Relaxed structures from a DFT study of an O vacancy near the interface of SiO2 on 4H-SiC(11-20)

They can include metastable forms and reference structures, such as a clean host or a free molecule. Learned potentials proposed many of the starting structures, and made any amorphous part.

A periodic cell (C80H4O56Si106, charge +2), relaxed in r2SCAN:
246
Lattice="10.6618 0 0 0 10.0772 0 0.455 0.5969 26.1351" pbc="T T T"
C 8.103 2.121 0.517
Si 2.803 0.167 0.617
C 2.825 2.088 0.583
C 6.418 9.527 0.611
Si 8.118 0.22 0.705
Si 4.572 5.198 0.714
C 4.552 7.087 0.661
C 10.049 7.23 0.737
Si 6.343 7.632 0.658
Si 1.021 2.644 0.766
Si 6.33 2.732 0.762
C 0.933 4.539 0.775
C 6.336 4.603 0.811
Si 9.921 5.361 0.775
C 1.086 9.523 0.754
Si 1.175 7.678 0.882
Si 9.021 2.738 2.127
Si 0.124 0.18 2.218
Si 5.446 0.158 2.155
Si 3.698 2.677 2.179
C 3.684 4.56 2.239
C 7.269 7.115 2.221
Si 3.717 7.721 2.246
Si 9.045 7.779 2.226
C 3.673 9.625 2.196
C 9.013 9.666 2.226
C 5.462 2.046 2.256
C 0.119 2.064 2.261
C 9.026 4.628 2.264
Si 1.911 5.171 2.281
Si 7.248 5.231 2.3
C 1.981 7.041 2.371
Si 2.799 0.175 3.742
Si 8.126 0.202 3.75
C 2.793 2.067 3.742
C 8.133 2.095 3.719
C 6.355 9.623 3.725
Si 1.012 2.688 3.787
Si 6.351 2.689 3.774
C 1.015 4.569 3.817
C 6.347 4.579 3.812
Si 4.576 5.207 3.774
Si 9.909 5.22 3.796
C 4.609 7.106 3.778
C 9.913 7.122 3.784
Si 1.033 7.727 3.816
Si 6.377 7.739 3.758
C 1.026 9.616 3.765
Si 0.131 0.174 5.3
Si 5.462 0.172 5.277
C 0.127 2.065 5.327
C 5.462 2.065 5.316
Si 3.684 2.689 5.286
Si 9.016 2.699 5.282
C 3.685 4.579 5.32
C 9.016 4.586 5.331
Si 1.911 5.21 5.329
Si 7.241 5.215 5.326
C 7.25 7.11 5.314
Si 3.696 7.73 5.302
Si 9.021 7.74 5.309
C 3.687 9.619 5.296
C 9.011 9.631 5.301
C 1.919 7.105 5.35
Si 2.796 0.172 6.83
Si 8.125 0.177 6.832
C 2.794 2.066 6.843
C 8.125 2.071 6.84
Si 6.348 2.69 6.843
Si 4.576 5.211 6.845
C 4.581 7.105 6.849
Si 6.355 7.733 6.837
C 6.349 9.62 6.838
Si 1.016 2.691 6.854
C 1.02 4.579 6.873
C 6.35 4.58 6.869
Si 9.908 5.215 6.85
C 9.91 7.111 6.859
Si 1.025 7.733 6.861
C 1.018 9.62 6.854
C 5.456 2.066 8.397
C 10.787 2.069 8.411
Si 3.68 2.689 8.371
Si 9.012 2.693 8.374
C 3.685 4.577 8.398
C 9.017 4.581 8.396
Si 1.911 5.212 8.392
Si 7.245 5.215 8.382
C 1.914 7.107 8.406
C 7.246 7.107 8.391
Si 3.689 7.729 8.369
Si 9.021 7.734 8.381
C 3.682 9.617 8.386
C 9.011 9.622 8.387
Si 5.457 10.248 8.371
Si 10.788 10.252 8.383
C 2.783 2.06 9.927
C 8.118 2.066 9.932
Si 1.008 2.693 9.942
Si 6.344 2.683 9.92
C 1.026 4.579 9.947
C 6.349 4.575 9.94
Si 4.575 5.21 9.916
Si 9.915 5.213 9.908
C 4.585 7.101 9.912
C 9.916 7.106 9.934
Si 1.026 7.733 9.926
Si 6.358 7.733 9.909
C 1.009 9.624 9.94
C 6.343 9.619 9.932
Si 2.786 10.242 9.913
Si 8.123 10.247 9.913
Si 3.671 2.684 11.432
Si 7.266 5.223 11.424
Si 3.693 7.72 11.424
C 5.439 2.061 11.482
C 10.774 2.081 11.521
Si 9.004 2.685 11.455
C 3.691 4.565 11.481
C 9.027 4.578 11.462
Si 1.919 5.217 11.464
C 1.92 7.106 11.472
C 7.272 7.111 11.467
Si 9.049 7.741 11.461
C 3.673 9.606 11.47
C 9.005 9.623 11.467
Si 5.44 10.242 11.458
Si 10.783 10.257 11.472
Si 9.956 5.237 12.946
C 4.639 7.057 12.916
C 2.717 2.012 12.966
C 8.086 2.039 13.006
Si 6.347 2.671 12.992
C 1.062 4.62 13.047
C 6.355 4.554 13.03
Si 4.588 5.203 12.993
C 9.941 7.111 13.029
Si 6.362 7.743 12.966
Si 1.067 7.752 13.015
C 0.994 9.62 13.024
C 6.304 9.636 13.025
Si 2.767 10.203 13.003
Si 8.089 10.215 12.992
Si 0.988 2.721 13.068
Si 3.623 2.647 14.349
Si 7.413 5.316 14.283
Si 3.856 7.691 14.425
Si 8.974 2.692 14.462
C 3.656 4.543 14.537
C 9.051 4.583 14.499
C 2.069 7.23 14.547
C 3.735 9.544 14.517
C 8.969 9.539 14.49
Si 10.69 10.2 14.526
C 10.718 2.022 14.595
C 5.41 2.122 14.58
Si 1.929 5.365 14.57
C 7.232 7.1 14.568
Si 9.03 7.689 14.57
Si 5.472 10.234 14.627
H 8.49 9.925 15.397
O 5.74 3.005 15.734
O 0.96 5.05 15.833
O 4.755 7.238 15.76
O 3.043 9.519 15.824
H 3.36 2.532 15.94
O 9.695 6.907 15.89
O 0.544 9.463 15.887
O 6.211 9.455 15.875
O 8.475 2.313 15.988
O 0.367 2.423 15.993
Si 10.019 5.305 15.959
Si 6.272 7.814 16.043
Si 1.779 8.42 15.998
Si 4.471 4.011 16.074
Si 9.714 2.767 16.974
O 9.6 4.394 17.231
O 1.664 7.592 17.36
O 4.412 4.693 17.476
O 6.939 7.41 17.454
O 9.724 2.026 18.361
Si 1.731 7.795 18.973
Si 7.175 8.08 18.956
O 8.613 8.834 18.967
Si 4.579 4.308 19.082
O 5.866 9.015 19.12
O 3.301 8.081 19.211
O 3.944 2.86 19.256
O 0.62 8.911 19.348
O 6.151 4.308 19.364
O 3.81 10.474 19.599
O 1.418 6.465 19.845
Si 9.337 2.088 19.939
O 3.79 5.385 19.935
Si 4.428 9.03 19.864
Si 9.827 9.179 20.019
O 7.786 2.446 20.134
Si 3.311 1.749 20.246
O 1.715 1.952 20.247
O 7.199 7.046 20.176
O 9.675 0.63 20.485
O 10.193 3.19 20.737
Si 6.909 3.68 20.67
Si 2.474 5.713 20.833
Si 1.015 2.953 21.318
O 1.793 4.369 21.378
O 7.76 4.848 21.359
O 9.715 8.357 21.389
O 4.614 8.636 21.411
Si 7.18 6.326 21.635
O 5.803 3.231 21.727
O 3.721 1.803 21.798
O 3.012 6.628 22.053
O 5.652 6.336 22.179
Si 4.42 7.367 22.406
Si 5.007 2.206 22.677
O 1.028 2.286 22.795
O 8.109 6.989 22.77
Si 8.99 8.342 22.834
O 5.903 0.918 22.979
O 7.996 9.576 23.12
Si 7.197 0.658 23.92
O 8.074 2.028 23.919
O 4.433 7.908 23.918
O 4.546 2.916 24.035
O 10.044 3.766 24.036
O 10.145 8.281 23.967
Si 0.86 3.128 24.169
O 2.226 4.019 24.336
O 7.591 4.564 24.43
Si 8.645 3.305 24.738
Si 3.641 3.675 25.121
Si 3.968 8.362 25.386
Si 10.307 8.986 25.405
O 6.477 10.47 25.377
O 4.316 5.105 25.529
Si 7.77 5.798 25.5
O 7.453 7.424 25.466
O 0.972 9.962 25.528
O 3.877 10 25.482
O 9.15 10.119 25.52
O 0.757 2.455 25.641
H 6.011 2.882 25.739
O 9.38 5.65 25.675
O 2.479 7.75 25.703
H 1.916 5.533 26.04

A periodic cell (C80H4O56Si106, charge +1, net moment 1 μB), relaxed in r2SCAN:
246
Lattice="10.6618 0 0 0 10.0772 0 0.455 0.5969 26.1351" pbc="T T T"
C 8.098 2.117 0.519
Si 2.798 0.161 0.619
C 2.817 2.084 0.583
C 6.411 9.521 0.611
Si 8.111 0.215 0.71
Si 4.566 5.192 0.717
C 4.545 7.081 0.659
C 10.043 7.225 0.742
Si 6.337 7.626 0.661
Si 1.012 2.636 0.76
Si 6.324 2.727 0.763
C 0.926 4.533 0.78
C 6.332 4.598 0.814
Si 9.915 5.355 0.782
C 1.082 9.518 0.761
Si 1.17 7.672 0.886
Si 9.012 2.732 2.132
Si 0.117 0.174 2.224
Si 5.439 0.152 2.159
Si 3.689 2.671 2.182
C 3.677 4.555 2.24
C 7.26 7.11 2.225
Si 3.71 7.715 2.248
Si 9.037 7.774 2.233
C 3.666 9.619 2.197
C 9.004 9.661 2.23
C 5.454 2.04 2.256
C 0.111 2.058 2.257
C 9.018 4.623 2.269
Si 1.903 5.164 2.287
Si 7.24 5.226 2.306
C 1.974 7.035 2.374
Si 2.791 0.168 3.747
C 2.784 2.061 3.742
C 8.124 2.089 3.722
C 6.346 9.617 3.728
Si 8.117 0.196 3.758
Si 1.002 2.681 3.791
Si 6.341 2.683 3.78
C 1.006 4.562 3.821
C 6.338 4.573 3.815
Si 4.566 5.201 3.78
Si 9.899 5.214 3.806
C 4.6 7.1 3.78
C 9.903 7.116 3.789
Si 1.025 7.72 3.824
Si 6.368 7.733 3.765
C 1.017 9.61 3.769
Si 0.122 0.167 5.309
Si 5.452 0.166 5.285
C 0.117 2.058 5.328
C 5.452 2.059 5.317
Si 3.673 2.683 5.292
Si 9.006 2.692 5.291
C 3.674 4.573 5.321
C 9.006 4.58 5.337
Si 1.9 5.203 5.339
Si 7.23 5.208 5.335
C 7.24 7.104 5.318
Si 3.686 7.724 5.31
Si 9.011 7.734 5.319
C 3.676 9.613 5.298
C 9.001 9.624 5.306
C 1.908 7.098 5.355
Si 2.785 0.165 6.839
Si 8.115 0.17 6.843
C 2.782 2.06 6.842
C 8.114 2.065 6.844
Si 6.343 7.726 6.848
C 6.338 9.614 6.841
Si 1.004 2.684 6.864
Si 6.336 2.684 6.853
C 1.007 4.573 6.88
C 6.338 4.573 6.874
Si 4.563 5.205 6.854
Si 9.896 5.208 6.865
C 4.569 7.099 6.852
C 9.898 7.104 6.865
Si 1.014 7.726 6.873
C 1.007 9.614 6.859
C 5.444 2.059 8.398
C 10.774 2.062 8.415
Si 3.665 2.682 8.38
Si 8.999 2.685 8.388
C 3.671 4.571 8.397
C 9.003 4.574 8.406
Si 1.896 5.205 8.408
Si 7.231 5.207 8.397
C 1.901 7.101 8.413
C 7.233 7.1 8.396
Si 3.677 7.723 8.382
Si 9.008 7.727 8.396
C 3.669 9.611 8.389
C 8.999 9.615 8.393
Si 5.446 10.24 8.382
Si 10.776 10.245 8.395
C 2.768 2.054 9.921
C 8.106 2.059 9.938
Si 6.331 2.68 9.931
C 6.337 4.57 9.947
Si 4.56 5.202 9.925
Si 9.897 5.205 9.932
C 4.57 7.096 9.917
C 9.901 7.099 9.941
Si 1.012 7.727 9.942
Si 6.345 7.723 9.926
C 0.996 9.618 9.946
C 6.331 9.61 9.935
Si 2.773 10.239 9.925
Si 8.11 10.24 9.927
Si 0.995 2.686 9.956
C 1.006 4.573 9.957
Si 3.644 2.676 11.447
Si 3.678 7.714 11.44
C 5.419 2.052 11.474
C 10.762 2.076 11.532
Si 8.991 2.681 11.473
C 3.662 4.559 11.463
C 9.012 4.569 11.482
Si 1.895 5.209 11.489
Si 7.246 5.206 11.463
C 1.904 7.101 11.481
C 7.26 7.097 11.471
Si 9.034 7.729 11.479
C 3.657 9.604 11.477
C 8.993 9.614 11.473
Si 5.424 10.236 11.466
Si 10.77 10.253 11.488
C 4.625 7.04 12.918
C 2.733 2.044 12.962
C 8.062 2.033 13.015
Si 6.317 2.671 12.988
C 6.33 4.546 13.014
Si 4.557 5.167 12.981
Si 9.91 5.224 13.002
C 9.927 7.104 13.037
Si 1.053 7.745 13.031
Si 6.357 7.724 12.98
C 0.985 9.62 13.033
C 6.292 9.622 13.018
Si 2.753 10.238 13.014
Si 8.074 10.21 13.004
Si 0.999 2.721 13.086
C 1.051 4.62 13.08
Si 3.85 7.688 14.425
Si 3.56 2.634 14.481
Si 8.947 2.709 14.474
C 8.975 4.591 14.527
Si 7.193 5.251 14.531
C 3.723 9.547 14.519
C 8.961 9.534 14.496
Si 10.675 10.206 14.533
C 10.698 2.028 14.604
C 5.373 2.089 14.591
C 3.712 4.533 14.587
Si 1.963 5.347 14.62
C 7.214 7.124 14.564
C 2.065 7.225 14.556
Si 8.996 7.674 14.569
Si 5.467 10.233 14.614
H 8.479 9.925 15.4
H 2.917 2.135 15.714
O 5.71 2.869 15.752
Si 5.139 4.463 15.844
O 0.934 5.057 15.844
O 4.756 7.25 15.767
O 3.057 9.497 15.83
O 9.674 6.906 15.894
O 0.549 9.473 15.891
O 6.194 9.479 15.884
O 8.448 2.3 15.999
O 0.33 2.424 16.006
Si 9.986 5.296 15.957
Si 6.284 7.839 16.025
Si 1.776 8.422 15.989
Si 9.682 2.772 16.977
O 9.579 4.395 17.252
O 4.714 4.757 17.359
O 6.957 7.444 17.446
O 1.679 7.606 17.361
O 9.684 2.026 18.368
Si 4.683 4.341 18.934
Si 7.211 8.102 18.94
Si 1.758 7.812 18.963
O 8.641 8.875 18.969
O 3.99 2.913 19.14
O 5.904 9.029 19.14
O 3.319 8.126 19.22
O 6.217 4.291 19.399
O 0.648 8.92 19.359
O 3.882 10.52 19.56
O 3.848 5.407 19.79
O 1.46 6.468 19.817
Si 4.458 9.067 19.857
Si 9.371 2.103 19.954
Si 9.858 9.204 20.019
Si 3.378 1.817 20.152
O 1.772 1.97 20.192
O 7.826 2.434 20.234
O 7.261 7.061 20.159
O 9.741 0.652 20.505
O 10.256 3.216 20.709
Si 6.954 3.694 20.714
Si 2.564 5.705 20.738
Si 1.085 2.97 21.27
O 1.895 4.365 21.316
O 7.823 4.873 21.366
O 9.731 8.38 21.39
O 4.629 8.681 21.414
Si 7.23 6.349 21.616
O 3.782 1.887 21.71
O 5.88 3.292 21.821
O 3.084 6.608 21.979
O 5.702 6.377 22.159
Si 4.452 7.386 22.377
Si 5.023 2.234 22.666
O 1.072 2.321 22.762
O 8.14 7.002 22.775
Si 9.006 8.361 22.829
O 5.891 0.924 22.977
O 7.996 9.582 23.122
Si 7.184 0.659 23.916
O 8.066 2.024 23.927
O 4.417 7.896 23.905
O 4.512 2.888 24.037
O 10.039 3.752 24.022
O 10.157 8.296 23.967
Si 0.867 3.137 24.146
O 2.219 4.043 24.342
O 7.591 4.56 24.433
Si 8.644 3.3 24.738
Si 3.63 3.673 25.121
Si 3.961 8.352 25.377
Si 10.304 8.986 25.412
O 6.469 10.462 25.375
O 4.319 5.097 25.529
Si 7.768 5.793 25.503
O 7.45 7.418 25.471
O 0.969 9.96 25.535
O 3.868 9.991 25.482
O 9.147 10.116 25.527
O 0.762 2.455 25.62
H 6.007 2.88 25.737
O 9.379 5.643 25.677
O 2.472 7.744 25.704
H 1.907 5.53 26.045

A periodic cell (C80H4O56Si106), relaxed in r2SCAN:
246
Lattice="10.6618 0 0 0 10.0772 0 0.455 0.5969 26.1351" pbc="T T T"
C 8.096 2.115 0.517
Si 2.797 0.159 0.618
C 2.814 2.082 0.582
C 6.409 9.52 0.61
Si 8.109 0.213 0.711
Si 4.565 5.19 0.716
C 4.544 7.079 0.655
C 10.041 7.224 0.739
Si 6.336 7.624 0.66
Si 1.009 2.635 0.76
Si 6.321 2.725 0.762
C 0.924 4.532 0.778
C 6.33 4.597 0.811
Si 9.913 5.353 0.783
C 1.079 9.516 0.758
Si 1.168 7.671 0.886
Si 9.01 2.73 2.134
Si 0.116 0.172 2.225
Si 5.438 0.151 2.159
Si 3.687 2.67 2.183
C 3.675 4.554 2.237
C 7.259 7.108 2.222
Si 3.709 7.713 2.248
Si 9.036 7.772 2.233
C 3.665 9.618 2.194
C 9.003 9.659 2.228
C 5.452 2.039 2.252
C 0.109 2.056 2.255
C 9.017 4.622 2.266
Si 1.901 5.163 2.288
Si 7.238 5.224 2.306
C 1.972 7.033 2.371
Si 2.789 0.167 3.748
C 2.782 2.059 3.739
C 8.122 2.088 3.719
C 6.345 9.616 3.725
Si 8.116 0.195 3.759
Si 1 2.68 3.792
Si 6.339 2.682 3.78
C 1.005 4.561 3.818
C 6.337 4.572 3.811
Si 4.565 5.199 3.782
Si 9.898 5.213 3.807
C 4.599 7.099 3.776
C 9.902 7.115 3.785
Si 1.024 7.719 3.825
Si 6.367 7.732 3.766
C 1.015 9.609 3.766
Si 0.12 0.167 5.312
Si 5.451 0.165 5.287
C 0.116 2.058 5.325
C 5.45 2.059 5.314
Si 3.671 2.682 5.294
Si 9.003 2.692 5.294
C 3.673 4.572 5.317
C 9.005 4.579 5.333
Si 1.898 5.201 5.342
Si 7.228 5.207 5.337
C 7.239 7.104 5.314
Si 3.685 7.723 5.312
Si 9.01 7.732 5.32
C 3.675 9.612 5.295
C 9 9.624 5.303
C 1.907 7.097 5.351
Si 2.784 0.165 6.842
Si 8.113 0.17 6.845
C 2.781 2.06 6.838
C 8.112 2.065 6.84
C 4.568 7.098 6.848
Si 6.343 7.725 6.85
C 6.336 9.613 6.836
Si 1.002 2.684 6.867
Si 6.334 2.684 6.855
C 1.006 4.572 6.876
C 6.337 4.574 6.867
Si 4.562 5.203 6.857
Si 9.893 5.207 6.868
C 9.897 7.104 6.86
Si 1.013 7.725 6.875
C 1.005 9.614 6.855
C 5.443 2.059 8.393
C 10.772 2.062 8.411
Si 3.664 2.681 8.384
Si 8.997 2.687 8.392
C 3.67 4.571 8.392
C 9.002 4.575 8.4
Si 1.895 5.203 8.412
Si 7.226 5.205 8.401
C 1.9 7.1 8.409
C 7.231 7.1 8.39
Si 3.677 7.722 8.384
Si 9.006 7.726 8.397
C 3.667 9.61 8.384
C 8.997 9.615 8.388
Si 5.445 10.242 8.384
Si 10.774 10.245 8.398
C 2.768 2.054 9.917
C 8.104 2.061 9.934
Si 6.326 2.683 9.937
C 6.338 4.573 9.936
Si 4.561 5.199 9.929
Si 9.893 5.204 9.937
C 4.569 7.095 9.912
C 9.9 7.1 9.935
Si 1.01 7.726 9.944
Si 6.346 7.723 9.928
C 0.994 9.617 9.942
C 6.328 9.611 9.928
Si 2.772 10.239 9.927
Si 8.107 10.242 9.929
Si 0.994 2.686 9.961
C 1.004 4.573 9.952
Si 3.678 7.712 11.442
C 5.422 2.057 11.473
C 10.761 2.076 11.528
Si 3.646 2.675 11.453
Si 8.988 2.685 11.479
C 3.66 4.558 11.457
C 9.01 4.572 11.473
Si 1.894 5.205 11.493
Si 7.233 5.202 11.474
C 1.902 7.1 11.476
C 7.257 7.1 11.463
Si 9.028 7.728 11.478
C 3.655 9.603 11.47
C 8.989 9.616 11.469
Si 5.423 10.242 11.467
Si 10.766 10.254 11.49
C 4.623 7.035 12.911
C 2.733 2.043 12.963
C 8.064 2.038 13.009
Si 6.309 2.679 13.015
C 6.337 4.56 12.997
Si 4.562 5.157 12.987
Si 9.898 5.22 13.007
C 9.921 7.103 13.03
Si 1.046 7.739 13.031
Si 6.358 7.725 12.979
C 0.98 9.617 13.029
C 6.285 9.622 13.01
Si 2.751 10.237 13.013
Si 8.064 10.217 13.002
Si 1.003 2.721 13.089
C 1.047 4.619 13.077
Si 3.842 7.682 14.415
Si 3.58 2.632 14.49
Si 8.941 2.718 14.471
C 8.964 4.595 14.526
C 2.058 7.213 14.549
C 3.715 9.529 14.501
C 8.958 9.536 14.488
Si 10.668 10.206 14.531
C 10.694 2.028 14.604
C 5.373 2.069 14.568
C 3.728 4.529 14.592
Si 7.135 5.249 14.587
Si 1.978 5.332 14.621
C 7.211 7.135 14.554
Si 8.982 7.675 14.558
Si 5.44 10.242 14.604
H 8.47 9.925 15.389
H 2.909 2.132 15.705
O 5.659 2.819 15.8
Si 5.217 4.441 15.838
O 0.932 5.052 15.839
O 4.746 7.263 15.762
O 3.042 9.491 15.822
Si 9.982 5.295 15.942
O 9.671 6.907 15.884
O 0.538 9.464 15.887
O 6.179 9.49 15.875
O 8.444 2.301 15.998
O 0.328 2.418 16.011
Si 6.274 7.849 16.002
Si 1.77 8.415 15.972
Si 9.677 2.78 16.967
O 9.582 4.401 17.251
O 4.729 4.762 17.351
O 6.947 7.465 17.437
O 1.673 7.606 17.355
O 9.674 2.038 18.367
Si 4.686 4.341 18.905
Si 1.76 7.809 18.949
Si 7.208 8.11 18.923
O 8.641 8.881 18.968
O 3.987 2.914 19.136
O 3.322 8.119 19.217
O 5.909 9.042 19.155
O 6.211 4.282 19.409
O 0.653 8.918 19.362
O 3.868 10.516 19.561
O 3.853 5.399 19.787
O 1.463 6.468 19.812
Si 9.369 2.107 19.948
Si 4.455 9.068 19.852
Si 9.862 9.209 20.01
Si 3.377 1.822 20.142
O 7.263 7.066 20.146
O 1.771 1.971 20.194
O 7.826 2.43 20.254
O 9.748 0.657 20.5
O 10.253 3.218 20.712
Si 6.952 3.694 20.718
Si 2.57 5.703 20.726
Si 1.084 2.973 21.265
O 1.893 4.369 21.315
O 7.822 4.878 21.363
O 9.735 8.389 21.387
O 4.617 8.687 21.414
Si 7.229 6.355 21.6
O 3.788 1.894 21.702
O 5.893 3.297 21.845
O 3.085 6.603 21.974
O 5.704 6.386 22.152
Si 4.449 7.388 22.37
Si 5.022 2.235 22.665
O 1.074 2.325 22.761
O 8.139 7.007 22.763
Si 9.006 8.364 22.822
O 5.887 0.921 22.978
O 7.996 9.585 23.12
Si 7.182 0.659 23.914
O 8.064 2.023 23.927
O 4.413 7.894 23.902
O 4.5 2.877 24.039
O 10.037 3.752 24.022
O 10.153 8.297 23.965
Si 0.866 3.138 24.144
O 2.216 4.047 24.343
O 7.591 4.559 24.432
Si 8.642 3.299 24.739
Si 3.627 3.67 25.122
Si 3.959 8.35 25.374
Si 10.301 8.984 25.411
O 6.468 10.46 25.373
O 4.319 5.093 25.527
Si 7.766 5.792 25.502
O 7.449 7.417 25.468
O 0.966 9.959 25.532
O 3.865 9.989 25.479
O 9.144 10.115 25.526
O 0.762 2.454 25.617
H 6.006 2.882 25.734
O 9.377 5.642 25.675
O 2.469 7.743 25.701
H 1.905 5.529 26.044

A periodic cell (C80H4O56Si106, charge +2), relaxed in r2SCAN:
246
Lattice="10.6618 0 0 0 10.0772 0 0.455 0.5969 26.1351" pbc="T T T"
C 8.097 2.122 0.516
Si 2.803 0.173 0.609
C 2.817 2.091 0.577
C 6.409 9.527 0.602
Si 8.115 0.223 0.706
Si 1.011 2.64 0.748
Si 4.564 5.198 0.707
C 4.543 7.087 0.654
C 10.041 7.229 0.74
Si 6.336 7.628 0.654
Si 6.323 2.732 0.754
C 0.923 4.538 0.775
C 6.329 4.603 0.807
Si 9.911 5.357 0.775
C 1.079 9.525 0.751
Si 1.167 7.668 0.884
Si 9.01 2.733 2.127
Si 0.115 0.177 2.228
Si 5.442 0.158 2.153
Si 3.687 2.677 2.174
C 3.675 4.56 2.236
C 7.26 7.113 2.222
Si 3.713 7.72 2.242
Si 9.036 7.775 2.233
C 3.665 9.623 2.191
C 9.004 9.664 2.229
C 5.453 2.046 2.251
C 0.112 2.06 2.251
C 9.017 4.625 2.266
Si 1.899 5.167 2.28
Si 7.237 5.228 2.297
C 1.975 7.04 2.373
Si 2.795 0.173 3.745
C 2.786 2.064 3.738
C 8.125 2.091 3.72
C 6.347 9.619 3.723
Si 8.118 0.199 3.758
Si 1.003 2.683 3.786
Si 6.341 2.686 3.775
C 1.006 4.565 3.818
C 6.338 4.575 3.813
Si 4.564 5.205 3.774
Si 9.899 5.216 3.801
C 4.6 7.103 3.776
C 9.905 7.117 3.786
Si 1.027 7.723 3.825
Si 6.369 7.735 3.764
C 1.019 9.612 3.765
Si 0.125 0.17 5.311
Si 5.454 0.168 5.285
C 0.119 2.06 5.325
C 5.454 2.06 5.315
Si 3.674 2.686 5.289
Si 9.007 2.695 5.289
C 3.676 4.574 5.319
C 9.007 4.58 5.336
Si 1.902 5.206 5.336
Si 7.231 5.212 5.331
C 7.242 7.105 5.315
Si 3.69 7.726 5.309
Si 9.014 7.735 5.32
C 3.679 9.614 5.296
C 9.005 9.625 5.303
C 1.911 7.1 5.354
Si 2.789 0.167 6.84
Si 8.119 0.171 6.845
C 2.785 2.061 6.839
C 8.117 2.064 6.842
C 4.573 7.1 6.849
Si 6.348 7.727 6.849
C 6.343 9.614 6.837
Si 1.008 2.686 6.862
Si 6.341 2.686 6.85
C 1.011 4.573 6.878
C 6.34 4.574 6.872
Si 4.565 5.207 6.851
Si 9.9 5.211 6.862
C 9.902 7.105 6.862
Si 1.019 7.727 6.874
C 1.011 9.615 6.856
C 5.447 2.058 8.396
C 10.778 2.062 8.412
Si 3.669 2.684 8.378
Si 9.005 2.686 8.386
C 3.676 4.572 8.395
C 9.007 4.574 8.405
Si 1.901 5.208 8.407
Si 7.237 5.21 8.395
C 1.906 7.102 8.411
C 7.239 7.1 8.393
Si 3.682 7.724 8.382
Si 9.014 7.728 8.397
C 3.675 9.611 8.387
C 9.005 9.615 8.39
Si 5.45 10.241 8.383
Si 10.782 10.246 8.396
C 2.773 2.055 9.917
C 8.111 2.058 9.935
Si 6.339 2.682 9.927
C 6.342 4.57 9.946
Si 4.565 5.205 9.924
Si 9.905 5.208 9.931
C 4.576 7.096 9.915
C 9.908 7.099 9.938
Si 1.019 7.728 9.943
Si 6.351 7.723 9.927
C 1.002 9.618 9.943
C 6.338 9.61 9.932
Si 2.779 10.239 9.926
Si 8.116 10.24 9.928
Si 1 2.687 9.954
C 1.011 4.573 9.956
Si 3.65 2.679 11.443
Si 3.684 7.715 11.44
C 5.424 2.05 11.471
C 10.768 2.076 11.529
Si 8.997 2.682 11.47
C 3.668 4.56 11.46
C 9.018 4.568 11.481
Si 1.901 5.211 11.488
Si 7.256 5.208 11.461
C 1.911 7.103 11.479
C 7.268 7.097 11.469
Si 9.042 7.729 11.48
C 3.664 9.604 11.475
C 9.001 9.614 11.47
Si 5.43 10.235 11.466
Si 10.777 10.253 11.488
C 4.633 7.041 12.918
C 2.74 2.044 12.957
C 8.068 2.031 13.015
Si 6.327 2.673 12.977
C 6.336 4.544 13.015
Si 4.565 5.168 12.98
Si 9.919 5.227 13.003
C 9.935 7.105 13.035
Si 1.06 7.746 13.031
Si 6.367 7.722 12.982
C 0.992 9.621 13.03
C 6.3 9.62 13.015
Si 2.758 10.239 13.012
Si 8.084 10.208 13.005
Si 1.005 2.724 13.083
C 1.06 4.622 13.077
Si 3.861 7.684 14.429
Si 3.563 2.637 14.476
Si 8.956 2.712 14.475
C 8.984 4.592 14.525
Si 7.202 5.25 14.536
C 8.97 9.535 14.496
C 3.728 9.551 14.523
Si 10.684 10.207 14.534
C 10.707 2.029 14.601
C 5.38 2.083 14.602
C 3.722 4.532 14.585
Si 1.973 5.349 14.62
C 7.223 7.122 14.562
C 2.075 7.23 14.555
Si 9.005 7.675 14.57
Si 5.485 10.226 14.616
H 8.489 9.927 15.4
H 2.924 2.125 15.707
O 5.715 2.859 15.746
Si 5.155 4.461 15.845
O 0.944 5.059 15.842
O 4.766 7.248 15.767
O 3.067 9.502 15.825
O 9.685 6.907 15.891
O 0.56 9.478 15.889
O 6.207 9.473 15.884
O 8.457 2.299 15.995
O 0.339 2.428 15.997
Si 9.996 5.297 15.96
Si 6.295 7.833 16.031
Si 1.784 8.425 15.994
Si 9.692 2.77 16.978
O 9.587 4.394 17.249
O 4.724 4.753 17.355
O 6.969 7.434 17.446
O 1.689 7.607 17.36
O 9.696 2.02 18.364
Si 4.689 4.341 18.935
Si 7.218 8.096 18.942
Si 1.762 7.812 18.966
O 8.647 8.87 18.965
O 4 2.91 19.136
O 5.909 9.021 19.131
O 3.324 8.124 19.221
O 6.223 4.299 19.398
O 0.653 8.921 19.356
O 3.891 10.518 19.557
O 3.849 5.407 19.785
O 1.461 6.467 19.816
Si 9.375 2.1 19.95
Si 4.465 9.065 19.853
Si 9.863 9.203 20.015
Si 3.382 1.815 20.145
O 1.777 1.971 20.183
O 7.83 2.435 20.222
O 7.267 7.06 20.165
O 9.74 0.65 20.505
O 10.258 3.215 20.704
Si 6.961 3.694 20.709
Si 2.566 5.704 20.735
Si 1.089 2.969 21.26
O 1.899 4.364 21.316
O 7.828 4.869 21.372
O 9.735 8.378 21.387
O 4.64 8.679 21.411
Si 7.235 6.344 21.619
O 3.779 1.887 21.707
O 5.886 3.286 21.815
O 3.089 6.607 21.976
O 5.708 6.374 22.167
Si 4.458 7.384 22.37
Si 5.022 2.234 22.656
O 1.073 2.321 22.756
O 8.146 6.997 22.781
Si 9.009 8.357 22.823
O 5.886 0.921 22.976
O 8 9.578 23.128
Si 7.183 0.658 23.904
O 8.067 2.021 23.926
O 4.418 7.898 23.901
O 4.514 2.888 24.033
O 10.039 3.758 24.02
O 10.162 8.297 23.965
Si 0.866 3.139 24.134
O 2.215 4.049 24.34
O 7.586 4.559 24.43
Si 8.643 3.303 24.725
Si 3.631 3.679 25.106
Si 3.96 8.357 25.366
Si 10.3 8.981 25.407
O 6.473 10.467 25.374
O 4.316 5.102 25.523
Si 7.765 5.798 25.489
O 7.451 7.424 25.467
O 0.969 9.967 25.545
O 3.865 9.996 25.477
O 9.157 10.123 25.529
O 0.762 2.456 25.612
H 6.007 2.878 25.731
O 9.375 5.649 25.673
O 2.468 7.753 25.702
H 1.902 5.534 26.038
